Relaxed structures: amorphous Fe57Co20B18Ta5

A learned potential made each cell by melting and quenching, and DFT then relaxed it at 0 K.

A cell of the glass, with its volume free (B18Co19Fe56Ta5), relaxed in r2SCAN:
98
Lattice="10.1857 0 0 0 10.1857 0 0 0 10.1857" pbc="T T T"
Ta 5.285 7.224 0.014
Co 7.674 6.059 0.327
Fe 8.113 1.479 0.434
B 5.977 4.984 0.442
B 8.061 7.994 0.536
B 1.257 9.373 0.624
Co 6.894 9.623 0.641
Co 3.029 1.547 0.858
B 9.618 2.895 0.862
Co 9.984 4.903 0.983
Fe 10.164 7.548 1.025
Co 0.247 0.983 1.142
Fe 2.647 7.623 1.219
B 6.35 2.002 1.331
Fe 7.471 3.76 1.304
Co 4.954 3.386 1.383
Fe 4.754 9.406 1.592
Fe 2.668 4.627 1.697
B 2.635 9.829 1.688
B 1.298 6.147 1.896
Fe 1.281 2.783 2.179
Fe 6.802 7.629 2.229
B 4.524 7.423 2.313
Co 8.752 9.326 2.336
Co 5.373 5.626 2.351
Fe 8.278 5.669 2.538
B 3.422 2.74 2.569
Fe 5.085 1.303 2.816
Fe 1.027 9.174 2.767
Fe 7.639 1.312 2.889
Fe 9.13 3.19 2.946
B 4.188 4.213 3.185
Fe 0.563 4.814 3.271
Co 10.172 7.042 3.326
Fe 2.725 0.971 3.361
Fe 2.908 6.217 3.501
Fe 3.32 8.692 3.459
Fe 6.359 9.573 3.591
Ta 6.554 3.723 3.816
Ta 0.206 1.123 3.9
B 6.695 6.073 3.879
Fe 2.403 3.669 4.186
Co 7.942 7.647 4.33
Fe 5.273 7.562 4.373
B 1.672 7.833 4.45
Fe 4.363 2.561 4.76
Fe 8.698 5.205 4.788
Fe 8.358 0.057 4.92
Fe 9.964 8.718 4.891
Fe 4.656 5.285 4.977
Fe 6.403 1.389 5.217
Co 1.948 9.719 5.235
Fe 4.392 10.076 5.175
Fe 8.462 2.597 5.296
Fe 0.897 6.009 5.29
Fe 0.482 3.546 5.516
Co 3.258 7.371 5.767
Fe 6.757 6.111 6.039
B 7.428 4.172 6.195
Ta 6.734 9.106 6.319
Fe 0.078 1.204 6.406
Fe 2.832 4.433 6.407
Ta 2.679 1.662 6.463
Fe 8.962 7.132 6.622
Fe 5.486 3.514 6.67
Fe 1.179 7.96 6.684
B 8.184 0.92 6.766
Co 9.177 4.719 7.114
Fe 5.142 7.43 7.217
B 1.271 9.933 7.23
Fe 5.23 1.215 7.367
Fe 3.309 9.329 7.385
Fe 9.345 9.422 7.524
Fe 7.535 2.686 7.582
Fe 1.132 5.85 7.575
Co 1.106 3.263 7.762
Co 4.546 5.278 7.765
Co 6.882 5.328 8.28
B 2.563 4.733 8.531
Co 7.314 0.419 8.562
Fe 9.485 1.681 8.635
Co 3.121 7.111 8.605
Fe 7.397 7.97 8.634
B 3.652 0.8 8.682
Fe 3.594 2.899 8.75
Fe 5.294 9.368 8.762
Fe 1.51 0.775 9.029
B 0.186 4.766 9.01
Fe 1.165 8.376 8.995
Fe 9.417 6.673 9.055
Fe 6.048 3.178 9.36
Fe 8.616 3.915 9.405
Fe 3.234 9.405 9.935
Fe 1.397 3.244 10.027
Fe 3.976 4.997 9.999
Fe 1.602 5.952 9.998
Fe 9.301 9.508 9.959
Co 5.168 1.137 10.116

A cell of the glass, with its volume free (B18Co21Fe58Ta5), relaxed in r2SCAN:
102
Lattice="10.353 0 0 0 10.353 0 0 0 10.353" pbc="T T T"
Fe 7.721 1.068 0.037
Co 0.743 7.922 0.11
Fe 2.206 1.076 0.304
Fe 4.894 1.344 0.428
Fe 4.18 9.291 0.392
Fe 6.44 3.25 0.661
Fe 5.38 5.51 0.673
Fe 9.955 9.903 0.768
Fe 3.091 7.067 0.913
B 6.202 10.035 0.936
Co 1.185 3.327 0.999
Fe 8.898 3.505 1.115
Co 3.589 3.814 1.068
Co 10.175 5.455 1.276
Fe 9.016 7.449 1.515
Co 7.402 5.467 1.825
Ta 6.171 7.728 1.826
B 6.731 1.153 1.874
B 1.039 7.166 1.92
Fe 2.222 9.49 1.999
Fe 7.848 9.702 2.247
Co 8.885 1.418 2.288
Co 2.019 5.361 2.299
B 3.932 8.21 2.346
Fe 3.206 1.785 2.373
Fe 0.834 1.313 2.52
B 5.706 4.41 2.527
Fe 5.432 2.447 2.705
B 2.047 3.418 2.84
Fe 4.267 6.037 2.841
Fe 0.022 8.87 2.946
Ta 4.94 10.188 2.922
B 8.929 5.138 2.954
Fe 7.677 3.374 3.225
Co 0.076 3.714 3.31
Fe 0.085 6.338 3.631
Fe 3.911 3.859 3.687
Fe 8.22 7.448 3.726
B 2.745 0.378 3.794
B 6.796 9.006 3.934
Fe 7.029 1.121 4.043
Ta 2.389 7.673 3.987
Fe 6.588 5.717 4.098
Co 5.05 7.977 4.062
Fe 8.765 9.764 4.489
Fe 1.965 2.326 4.582
Co 1.031 10.243 4.602
Fe 2.092 4.892 4.656
Fe 9.756 1.802 4.784
Fe 4.352 1.568 4.886
Fe 5.965 3.514 4.936
Co 8.794 4.798 4.962
Fe 4.34 5.748 5.402
Co 0.031 8.167 5.365
Fe 3.345 9.822 5.681
Fe 5.961 9.981 5.693
B 8.027 0.787 5.848
B 4.245 7.857 5.812
Fe 0.458 5.865 5.946
Co 6.363 7.606 5.893
B 6.369 1.642 5.969
Fe 8.563 6.877 5.999
Fe 8.106 2.922 6.155
Co 3.51 3.296 6.331
Co 0.642 3.516 6.284
Fe 6.672 5.341 6.541
Fe 2.412 7.672 6.591
B 1.312 9.387 6.553
Co 9.916 10.33 6.645
Fe 1.831 1.199 6.672
Co 7.984 9.113 6.812
Fe 2.549 5.383 7.298
Fe 4.756 1.217 7.399
Fe 6.106 3.174 7.404
B 4.648 4.648 7.448
Fe 4.803 6.684 7.541
Fe 4.718 8.956 7.547
Fe 8.908 4.947 7.553
Fe 7.458 1.047 7.759
Fe 9.829 2.02 7.754
B 0.656 5.009 7.903
Ta 0.102 7.494 7.944
Fe 7.443 7.364 8.28
Fe 3.247 0.068 8.722
Ta 2.024 2.897 8.723
Fe 0.906 10.252 8.732
Co 6.247 5.149 8.871
Fe 2.8 7.76 8.925
Fe 8.905 9.763 8.861
Fe 7.921 3.204 9.044
B 6.119 1.902 9.113
Co 4.481 3.176 9.105
Fe 6.027 10.065 9.11
Fe 3.77 5.392 9.346
Fe 10.111 4.026 9.432
Co 5.365 7.47 9.658
B 9.159 7.81 9.819
Fe 1.505 5.546 9.945
Fe 8.219 5.689 9.98
Fe 10.124 1.699 10.216
B 2.142 9.343 10.237
Co 7.485 8.694 10.34

A cell of the glass, with its volume free (B18Co19Fe56Ta5), relaxed in r2SCAN:
98
Lattice="10.1776 0 0 0 10.1776 0 0 0 10.1776" pbc="T T T"
Co 5.978 3.211 0.189
B 0.227 4.901 0.71
Co 8.995 8.372 0.812
Co 0.794 2.827 0.872
Fe 9.428 0.863 0.963
Fe 3.174 2.447 0.992
Fe 8.629 3.684 1.017
Fe 7.297 9.948 1.004
Fe 0.796 6.912 1.094
Fe 2.332 5.014 1.225
Fe 5.29 1.187 1.289
B 7.428 1.834 1.335
Fe 5.201 8.763 1.287
Fe 6.895 5.294 1.455
Fe 4.77 6.37 1.5
Fe 3.189 10.07 1.557
Co 0.943 9.233 1.651
Co 4.516 4.021 1.995
Co 2.926 7.632 2.209
Fe 9.053 6.056 2.402
Fe 6.618 3.205 2.613
Ta 7.187 7.79 2.591
B 9.747 7.984 2.602
Fe 0.317 4.237 2.711
Ta 1.139 1.207 2.895
Fe 8.884 2.217 2.938
B 8.345 4.256 3.12
Fe 8.897 9.875 3.093
Fe 2.499 3.258 3.232
B 5.327 5.54 3.246
B 4.547 9.58 3.185
Fe 4.018 1.439 3.369
Fe 3.258 5.606 3.629
Ta 6.573 0.809 3.66
Fe 1.092 6.848 3.723
B 0.538 8.97 3.655
Fe 5.003 7.663 3.853
Fe 2.546 9.38 3.918
Co 7.092 5.525 4.11
B 1.379 4.702 4.338
Ta 5.08 3.562 4.555
Fe 9.083 7.779 4.552
Co 0.355 2.888 4.822
Co 7.693 3.146 4.849
Fe 6.932 8.899 5.015
Ta 9.427 5.271 5.11
Fe 8.85 1.144 5.162
Fe 2.534 1.302 5.235
Fe 3.077 7.527 5.286
Fe 0.509 9.962 5.405
B 1.914 5.813 5.513
Fe 4.594 9.72 5.466
Fe 2.738 3.83 5.584
Fe 4.823 5.794 5.574
B 5.268 7.772 6.024
B 2.378 9.364 6.083
Fe 4.707 1.76 6.241
Fe 7.231 6.831 6.155
Co 6.832 4.523 6.579
Fe 7.027 0.631 6.698
Fe 0.95 7.338 6.705
Fe 8.816 8.741 6.699
Fe 0.836 1.968 6.907
Fe 8.772 3.028 7.002
Fe 0.924 4.506 6.977
B 9.273 0.635 7.134
B 2.912 2.44 7.097
Fe 4.298 4.015 7.224
Co 2.959 5.974 7.37
Fe 3.672 8.354 7.452
B 4.958 0.187 7.634
Co 2.903 0.492 7.612
Fe 9.022 5.819 7.61
Fe 6.231 8.707 7.641
Co 6.331 2.561 7.796
Fe 0.824 9.613 7.776
Fe 5.617 6.353 7.914
B 7.857 7.512 8.153
B 5.657 4.33 8.612
Fe 9.911 7.733 8.85
Co 10.073 1.421 8.921
Fe 4.246 1.994 8.935
Co 2.069 3.064 8.86
Fe 8.386 9.654 8.863
Fe 9.945 3.878 9.033
Co 7.584 4.501 9.01
Fe 1.34 5.833 9.102
Co 6.19 0.487 9.291
Fe 7.947 2.026 9.384
Co 4.126 9.614 9.519
Fe 3.819 4.624 9.597
Fe 4.016 7.127 9.604
Fe 2.006 8.454 9.611
B 5.725 5.484 9.932
B 0.151 9.589 9.87
Fe 1.815 0.765 10.049
Fe 6.776 7.425 10.047
Co 8.925 6.044 10.098

A cell of the glass, with its volume free (B18Co21Fe58Ta5), relaxed in r2SCAN:
102
Lattice="10.3403 0 0 0 10.3403 0 0 0 10.3403" pbc="T T T"
Fe 8.649 1.182 0.014
B 2.78 0.265 0.344
Fe 6.931 9.838 0.27
Fe 9.041 8.791 0.782
Fe 5.996 1.526 0.896
Fe 0.853 4.645 0.884
B 8.937 4.811 0.981
Fe 3.607 4.948 0.97
Ta 4.672 9.134 0.981
Co 1.403 1.72 1.076
Fe 3.696 1.907 1.215
Fe 0.775 7.724 1.332
Co 5.557 3.871 1.499
Co 5.59 6.561 1.522
Fe 9.535 2.901 1.66
B 2.316 3.459 1.704
Fe 8.107 6.565 1.726
B 7.536 2.421 1.815
Co 3.099 7.231 1.799
Fe 2.35 9.625 2.108
Fe 7.967 0.463 2.321
Fe 6.974 8.492 2.431
B 6.028 10.324 2.394
Ta 0.051 0.316 2.578
Fe 7.756 4.307 2.575
Co 10.061 5.606 2.673
Fe 2.085 5.307 2.988
Fe 4.31 0.619 3.128
Co 0.974 3.143 3.201
Fe 3.799 3.397 3.244
Fe 9.284 8.28 3.305
Fe 6.089 2.305 3.427
B 5.894 4.367 3.428
Co 4.434 5.738 3.378
Fe 4.848 8.41 3.644
B 9.53 4.003 3.828
B 3.15 7.185 3.819
Fe 1.148 7.533 3.838
Fe 2.283 1.309 3.917
Fe 8.457 2.182 3.897
Fe 6.673 6.241 3.853
B 2.939 9.5 4.046
Co 6.531 0.079 4.394
B 7.237 4.013 4.589
Co 7.403 8.289 4.837
Fe 8.975 10.241 4.828
B 4.361 2.108 4.856
Ta 8.983 6.185 4.916
Co 1.012 9.709 4.977
Fe 0.24 1.945 5.119
Fe 0.748 4.769 5.164
Fe 5.158 4.029 5.312
Fe 3.025 5.768 5.399
Fe 4.013 0.194 5.465
Fe 2.652 3.362 5.579
Co 3.137 8.203 5.586
Co 8.968 3.648 5.772
Fe 5.297 6.522 5.777
B 8.674 1.595 6.018
Fe 6.628 2.075 5.975
Fe 5.511 8.817 6.132
Fe 1.075 7.092 6.227
Co 7.185 5.024 6.385
Fe 2.11 1.264 6.526
Fe 9.454 8.385 6.56
Fe 7.546 10.145 6.778
B 5.543 0.369 7.125
Fe 4.433 2.091 7.125
Fe 7.278 7.385 7.203
Fe 1.62 9.287 7.313
Fe 0.613 3.225 7.408
Fe 4.131 4.616 7.51
Fe 1.887 5.232 7.515
Fe 9.641 5.647 7.498
Ta 10.039 0.543 7.614
Co 3.755 9.781 7.62
B 2.703 3.068 7.714
B 5.904 5.904 7.8
Fe 8.421 2.722 7.883
Ta 3.814 7.181 7.874
Co 6.198 3.676 7.951
Fe 5.983 9.087 8.509
B 8.769 7.285 8.603
Fe 6.629 1.367 8.701
Co 7.67 5.427 8.795
Fe 0.515 7.74 8.787
Co 8.461 9.27 8.819
Fe 2.335 1.258 8.91
B 0.679 5.248 9.102
Fe 4.585 0.546 9.448
Co 0.221 2.07 9.538
Fe 9.517 3.987 9.544
Fe 4.608 3.03 9.566
Co 2.224 3.732 9.585
Co 5.243 5.366 9.633
Fe 2.687 8.724 9.74
Fe 2.253 6.313 9.859
Fe 6.908 7.365 9.986
Co 9.642 6.35 10.225
Fe 0.641 10.005 10.161
Fe 7.292 3.567 10.311
B 4.262 7.02 10.327
